Relaxed structures: Fm-3m Au(100) on Fm-3m TiC(100)

9 cells of Au(100) on 8 of TiC(100), with [01-1] along [001]; the film is strained by −0.8% and −0.8% in the plane and +1.3% along its normal. The learned potential PET-MAD placed the film on the substrate, for up to three pairs of terminations. DFT then relaxed up to 6 Å on each side of the interface, with the rest of the substrate held and the rest of the film rigid, and the same atoms of each slab alone.

The interface (Au54C48Ti48), relaxed in r2SCAN+rVV10:
150
Lattice="6.1178 6.1178 0 -6.1178 6.1178 0 0 0 38.4" pbc="T T F"
C -0.001 0 7.403
C -3.06 3.059 7.403
C -0.001 3.059 7.403
C 3.058 3.059 7.403
C -3.06 6.118 7.403
C -0.001 6.118 7.403
C 3.058 6.118 7.403
C -0.001 9.177 7.403
Ti -1.531 1.53 7.504
Ti 1.528 1.53 7.504
Ti -4.59 4.589 7.504
Ti -1.531 4.589 7.504
Ti 1.528 4.589 7.504
Ti 4.587 4.589 7.504
Ti -1.531 7.648 7.504
Ti 1.528 7.648 7.504
Ti -0.001 0.002 9.593
C 1.528 1.529 9.576
Ti -3.06 3.061 9.593
Ti -0.001 3.061 9.593
Ti 3.058 3.061 9.593
C -1.531 4.588 9.576
C 1.528 4.588 9.576
C 4.587 4.588 9.576
Ti -3.06 6.12 9.593
Ti -0.001 6.12 9.593
Ti 3.058 6.12 9.593
C -1.531 7.647 9.576
C 1.528 7.647 9.576
C 4.587 7.647 9.576
Ti -0.001 9.178 9.593
C 1.528 10.706 9.576
C 0 -0.001 11.729
Ti -1.53 1.532 11.737
Ti 1.528 1.532 11.737
C -3.059 3.058 11.729
C 0 3.058 11.729
C 3.059 3.058 11.729
Ti -4.589 4.591 11.737
Ti -1.53 4.591 11.737
Ti 1.528 4.591 11.737
Ti 4.587 4.591 11.737
C -3.059 6.117 11.729
C 0 6.117 11.729
C 3.058 6.117 11.729
Ti -1.53 7.65 11.737
Ti 1.528 7.649 11.737
C 0 9.176 11.729
Ti 0.001 0 13.886
C -1.53 1.53 13.904
C 1.528 1.528 13.908
Ti -3.061 3.063 13.886
Ti -0.002 3.056 13.886
C -4.59 4.591 13.908
C -1.533 4.59 13.904
C 1.528 4.586 13.899
C 4.589 4.59 13.904
Ti -3.063 6.118 13.885
Ti -0.005 6.119 13.884
Ti 3.061 6.119 13.884
C -1.532 7.647 13.904
C 1.528 7.65 13.901
Ti -3.06 9.174 13.886
Ti -0.001 9.181 13.886
Ti 1.527 1.529 16.04
Ti -1.528 4.588 16.029
Ti 1.527 4.593 16.015
Ti 4.582 4.588 16.03
C -0.007 6.118 16.049
C 3.062 6.118 16.049
Ti -1.527 7.649 16.03
Ti 1.527 7.641 16.016
Ti 4.582 7.649 16.03
Ti 1.527 10.706 16.041
C -3.06 3.06 16.059
C -0.004 3.057 16.056
C -3.059 6.118 16.086
C 6.114 6.118 16.086
C -3.059 9.175 16.056
C -0.003 9.178 16.059
Ti 0.004 3.06 18.125
Ti 3.048 3.06 18.125
Ti -0.004 6.116 18.124
Ti 3.057 6.116 18.125
Ti 0.004 9.176 18.127
Ti 3.049 9.177 18.127
C 1.526 1.538 18.248
C -1.517 4.586 18.249
C 1.526 4.596 18.19
C 4.57 4.586 18.25
Ti -3.054 6.118 18.16
Ti 6.107 6.118 18.161
C 1.526 7.632 18.204
C -1.517 7.651 18.248
C 4.57 7.651 18.249
C 1.526 10.697 18.25
Au 1.522 2.134 20.396
Au -0.81 4.335 20.427
Au 3.852 4.331 20.43
Au 1.524 6.175 20.421
Au -0.838 7.937 20.433
Au 3.88 7.942 20.435
Au 1.521 10.108 20.399
Au -2.839 6.122 20.943
Au 5.877 6.123 20.941
Au 1.517 4.151 22.344
Au 1.516 8.133 22.391
Au -0.438 2.192 22.647
Au -2.623 3.947 22.644
Au -2.643 8.311 22.645
Au -0.459 10.067 22.645
Au -0.512 6.135 22.656
Au 3.546 6.136 22.656
Au -4.601 6.126 22.972
Au -0.516 4.118 24.715
Au 3.548 4.118 24.714
Au 1.516 6.131 24.681
Au -0.524 8.144 24.718
Au 3.555 8.144 24.718
Au 1.516 2.13 24.774
Au -2.517 6.128 24.757
Au 5.549 6.128 24.758
Au 1.516 10.127 24.773
Au -0.525 2.05 26.806
Au -2.564 4.089 26.806
Au 1.515 4.089 26.806
Au -4.603 6.128 26.806
Au -0.525 6.128 26.806
Au 3.554 6.128 26.806
Au -2.564 8.167 26.806
Au 1.515 8.167 26.806
Au -0.525 10.207 26.806
Au 1.508 2.04 28.902
Au -0.531 4.08 28.902
Au 3.547 4.08 28.902
Au -2.571 6.119 28.902
Au 1.508 6.119 28.902
Au 5.586 6.119 28.902
Au -0.532 8.158 28.902
Au 3.547 8.158 28.902
Au 1.508 10.197 28.902
Au -0.531 2.041 30.973
Au -2.57 4.08 30.973
Au 1.509 4.08 30.973
Au -4.609 6.119 30.973
Au -0.531 6.119 30.973
Au 3.548 6.119 30.973
Au -2.57 8.158 30.973
Au 1.509 8.158 30.973
Au -0.531 10.198 30.973

The strained slab of Fm-3m Au(100) alone (Au54), relaxed in r2SCAN+rVV10:
54
Lattice="6.1178 6.1178 0 -6.1178 6.1178 0 0 0 24" pbc="T T F"
Au 1.511 2.051 6.888
Au -0.528 4.09 6.888
Au 3.55 4.09 6.888
Au -2.567 6.13 6.888
Au 1.511 6.13 6.888
Au 5.59 6.13 6.888
Au -0.528 8.169 6.888
Au 3.55 8.169 6.888
Au 1.511 10.208 6.888
Au -0.528 2.051 8.91
Au -2.568 4.091 8.91
Au 1.511 4.091 8.91
Au -4.607 6.13 8.91
Au -0.528 6.13 8.91
Au 3.55 6.13 8.91
Au -2.567 8.169 8.91
Au 1.511 8.169 8.91
Au -0.528 10.209 8.91
Au 1.511 2.052 10.968
Au -0.528 4.091 10.968
Au 3.55 4.091 10.968
Au -2.567 6.13 10.968
Au 1.511 6.13 10.968
Au 5.59 6.13 10.968
Au -0.528 8.169 10.968
Au 3.55 8.169 10.968
Au 1.511 10.209 10.968
Au -0.528 2.051 13.043
Au -2.567 4.091 13.043
Au 1.511 4.091 13.043
Au -4.606 6.13 13.043
Au -0.528 6.13 13.043
Au 3.551 6.13 13.043
Au -2.567 8.169 13.043
Au 1.511 8.169 13.043
Au -0.528 10.208 13.043
Au 1.505 2.042 15.139
Au -0.535 4.081 15.139
Au 3.544 4.081 15.139
Au -2.574 6.121 15.139
Au 1.504 6.121 15.139
Au 5.583 6.121 15.139
Au -0.535 8.16 15.139
Au 3.544 8.16 15.139
Au 1.505 10.199 15.139
Au -0.534 2.042 17.21
Au -2.573 4.082 17.21
Au 1.505 4.082 17.21
Au -4.612 6.121 17.21
Au -0.534 6.121 17.21
Au 3.545 6.121 17.21
Au -2.573 8.16 17.21
Au 1.505 8.16 17.21
Au -0.534 10.2 17.21
